Relaxed surfaces of TeNiO3 (Pnma)

Miller indices refer to the conventional cell with roughly a = 6.0 Å, b = 7.5 Å, c = 5.2 Å. A slab's termination, or an adsorbate's site, needn't be the most stable one. Unless it was free, the lattice is the bulk crystal's, which may come from another functional.

A (001) slab (8 Ni, 24 O and 8 Te atoms), relaxed in r2SCAN+U:
40
Lattice="5.9768 0 0 0 7.5114 0 0 0 25.6783" pbc="T T F"
O 1.402 0.447 8.175
O 1.402 3.307 8.174
O 3.481 5.634 8.173
Te 5.35 5.634 8.497
Te 0.289 1.878 8.641
Ni 3.022 0.011 9.109
Ni 3.021 3.744 9.109
O 5.059 4.185 9.675
O 5.059 7.082 9.675
O 3.45 1.878 9.795
O 0.445 1.878 10.568
O 2.016 4.261 10.814
O 2.017 7.008 10.816
Ni 0.141 -0.001 11.439
Ni 0.141 3.757 11.438
Te 3.184 5.634 11.513
Te 3.052 1.877 11.66
O 4.216 0.468 12.274
O 4.216 3.288 12.273
O 5.787 5.634 12.31
O 1.227 0.467 13.406
O 1.228 3.288 13.405
O 2.799 5.634 13.368
Te 0.063 1.878 14.019
Ni 3.129 3.756 14.24
Te 0.196 5.634 14.166
Ni 3.129 7.51 14.24
O 5.006 4.259 14.863
O 5.005 7.006 14.864
O 3.433 1.878 15.11
O 0.462 1.878 15.883
O 2.071 4.185 16.003
O 2.071 7.082 16.004
Ni 0.033 0.011 16.569
Ni 0.033 3.745 16.569
Te 3.277 1.878 17.037
Te 2.361 5.633 17.182
O 4.391 0.448 17.504
O 4.39 3.308 17.503
O 0.492 5.633 17.505

A (100) slab (8 Ni, 24 O and 8 Te atoms), relaxed in r2SCAN+U:
40
Lattice="5.2315 0 0 0 7.5114 0 0 0 25.3831" pbc="T T F"
O 1.72 0.432 7.263
O 1.721 3.328 7.265
O 4.368 1.878 7.738
Te 2.673 5.632 8.011
Te 2.499 1.878 8.244
Ni 0.038 0.104 8.327
Ni 0.038 3.652 8.328
O 0.821 5.634 8.451
O 3.415 4.282 9.203
O 3.414 6.983 9.202
O 0.762 0.478 10.192
O 0.761 3.278 10.192
O 3.481 1.878 10.904
Te 5.169 5.633 11.106
Ni 2.638 0.003 11.152
Ni 2.638 3.752 11.153
Te 0.094 1.877 11.37
O 1.819 5.633 11.469
O 4.507 4.236 12.285
O 4.507 7.031 12.284
O 1.891 0.48 13.098
O 1.891 3.276 13.099
O 4.434 1.877 13.914
Te 2.71 5.633 14.013
Ni 0.023 3.759 14.231
Ni 0.022 7.507 14.23
Te 2.553 1.877 14.278
O 0.865 5.633 14.479
O 3.377 4.234 15.191
O 3.377 7.033 15.191
O 0.799 0.527 16.18
O 0.798 3.228 16.181
O 3.437 1.878 16.932
Ni 2.654 3.86 17.056
Te 5.115 5.634 17.139
Ni 2.654 7.408 17.055
Te 0.058 1.876 17.372
O 1.752 5.634 17.645
O 4.336 4.188 18.12
O 4.337 7.084 18.118

A (110) slab (12 Ni, 36 O and 12 Te atoms), relaxed in r2SCAN+U:
60
Lattice="5.2315 0 0 0 9.5991 0 0 0 28.4273" pbc="T T F"
Te 5.187 8.255 7.187
O 4.915 0.509 7.299
O 1.794 8.243 7.507
O 0.792 5.743 7.851
Ni 2.498 6.678 8.504
Ni 5.158 1.868 8.633
O 4.418 7.774 8.897
O 3.419 4.971 9.11
Te 2.704 0.282 9.496
O 3.329 2.112 9.476
O 0.728 3.441 9.481
Te 0.042 5.261 9.506
O 0.865 0.593 9.888
O 1.848 7.536 10.232
Ni 2.579 3.714 10.564
Ni 5.228 8.516 10.754
O 3.387 9.544 11.264
O 4.383 6.861 11.643
Te 5.135 2.218 11.839
O 4.464 4.017 11.854
O 1.87 5.273 11.865
Te 2.527 7.085 12.009
O 1.781 2.457 12.095
O 0.743 9.331 12.538
Ni 2.596 0.778 13.039
Ni 5.221 5.572 13.013
O 4.476 1.823 13.617
O 3.429 8.726 13.995
Te 2.681 4.052 14.105
O 3.326 5.89 14.154
O 0.711 7.136 14.274
Te 0.065 8.973 14.323
O 0.813 4.299 14.433
O 1.86 1.604 14.811
Ni 5.212 2.649 15.389
Ni 2.605 7.454 15.415
O 3.359 3.695 15.89
O 4.397 0.97 16.333
Te 5.142 5.941 16.418
Te 2.519 1.208 16.589
O 4.485 7.753 16.563
O 1.848 9.008 16.573
O 1.767 6.164 16.785
O 0.771 3.481 17.164
Ni 2.612 4.51 17.674
Ni 5.196 9.311 17.864
O 4.464 5.49 18.196
O 3.48 2.834 18.541
Te 0.088 3.144 18.932
Te 2.658 7.765 18.922
O 3.344 9.585 18.944
O 0.713 1.314 18.951
O 0.804 8.054 19.318
O 1.802 5.252 19.532
Ni 2.542 1.558 19.794
Ni 5.114 6.348 19.925
O 3.409 7.285 20.577
O 4.41 4.782 20.921
O 2.298 2.916 21.129
Te 2.571 4.769 21.242
